Relaxed crystal structures

K2AgSbCl6 (P21/c), relaxed in r2SCAN+rVV10:
{"group": "P2_1/n", "cell": {"a": 7.02, "b": 7.564, "c": 10.207, "beta": 91.03}, "sites": [["Sb", "2a", 0, 0, 0], ["Ag", "2d", 0, 0, 0.5], ["K", "4e", 0.5318, 0.9159, 0.249], ["Cl", "4e", 0.1032, 0.0225, 0.2505], ["Cl", "4e", 0.6899, 0.1894, 0.0498], ["Cl", "4e", 0.1835, 0.3004, 0.9509]]}

Rb2AgSbCl6 (P21/c), relaxed in r2SCAN+rVV10:
{"group": "P2_1/n", "cell": {"a": 7.259, "b": 7.493, "c": 10.517, "beta": 90.46}, "sites": [["Sb", "2a", 0, 0, 0], ["Ag", "2d", 0, 0, 0.5], ["Rb", "4e", 0.5174, 0.9426, 0.2499], ["Cl", "4e", 0.0627, 0.0034, 0.2485], ["Cl", "4e", 0.7033, 0.2013, 0.033], ["Cl", "4e", 0.1999, 0.2935, 0.9699]]}

Cs2CuSbBr6 (R3m), relaxed in r2SCAN+rVV10:
{"group": "R3m", "cell": {"a": 7.845, "c": 19.497}, "sites": [["Cs", "3a", 0, 0, 0], ["Cs", "3a", 0, 0, 0.4966], ["Cu", "3a", 0, 0, 0.6836], ["Sb", "3a", 0, 0, 0.2402], ["Br", "9b", 0.1625, 0.8375, 0.3415], ["Br", "9b", 0.1678, 0.8322, 0.8331]]}

Cs2AgSbCl6 (R-3m), relaxed in r2SCAN+rVV10:
{"group": "R-3m", "cell": {"a": 7.457, "c": 37.5}, "sites": [["Sb", "3a", 0, 0, 0], ["Sb", "3b", 0, 0, 0.5], ["Ag", "6c", 0, 0, 0.4144], ["Cs", "6c", 0, 0, 0.1247], ["Cs", "6c", 0, 0, 0.2902], ["Cl", "18h", 0.1695, 0.8305, 0.4594], ["Cl", "18h", 0.1675, 0.8325, 0.6257]]}

Cs2AgSbF6 (R3m), relaxed in r2SCAN+rVV10:
{"group": "R3m", "cell": {"a": 6.514, "c": 15.813}, "sites": [["Sb", "3a", 0, 0, 0], ["Ag", "3a", 0, 0, 0.5013], ["Cs", "3a", 0, 0, 0.2479], ["Cs", "3a", 0, 0, 0.7468], ["F", "9b", 0.1675, 0.335, 0.0743], ["F", "9b", 0.8489, 0.6978, 0.9172]]}

Cs2NaSbI6 (P21/c), relaxed in r2SCAN+rVV10:
{"group": "P2_1/n", "cell": {"a": 8.336, "b": 8.591, "c": 12.237, "beta": 90.45}, "sites": [["Sb", "2a", 0, 0, 0], ["Na", "2d", 0, 0, 0.5], ["Cs", "4e", 0.5229, 0.9365, 0.2501], ["I", "4e", 0.0568, -0.0095, 0.2442], ["I", "4e", 0.7023, 0.195, 0.0301], ["I", "4e", 0.1939, 0.2949, 0.9763]]}

Rb2AgSbCl6 (P21/c), relaxed in r2SCAN+rVV10:
{"group": "P2_1/c", "cell": {"a": 8.863, "b": 14.909, "c": 8.586, "beta": 90.53}, "sites": [["Sb", "4e", 0.1349, 0.057, 0.1567], ["Ag", "4e", 0.6226, 0.0624, 0.1472], ["Rb", "4e", 0.1258, 0.8201, 0.4203], ["Rb", "4e", 0.6037, 0.8214, 0.4122], ["Cl", "4e", 0.136, 0.2101, 0.2974], ["Cl", "4e", 0.6298, 0.2036, 0.2998], ["Cl", "4e", 0.0789, 0.5048, 0.1808], ["Cl", "4e", 0.6704, 0.502, 0.1541], ["Cl", "4e", 0.1254, 0.8862, 0.0447], ["Cl", "4e", 0.6189, 0.8998, 0.0513]]}

Rb2AgSbCl6 (R-3), relaxed in r2SCAN+rVV10:
{"group": "R-3", "cell": {"a": 7.513, "c": 17.688}, "sites": [["Rb", "6c", 0, 0, 0.2477], ["Ag", "3a", 0, 0, 0], ["Sb", "3b", 0, 0, 0.5], ["Cl", "18f", 0.0042, 0.444, 0.2508]]}
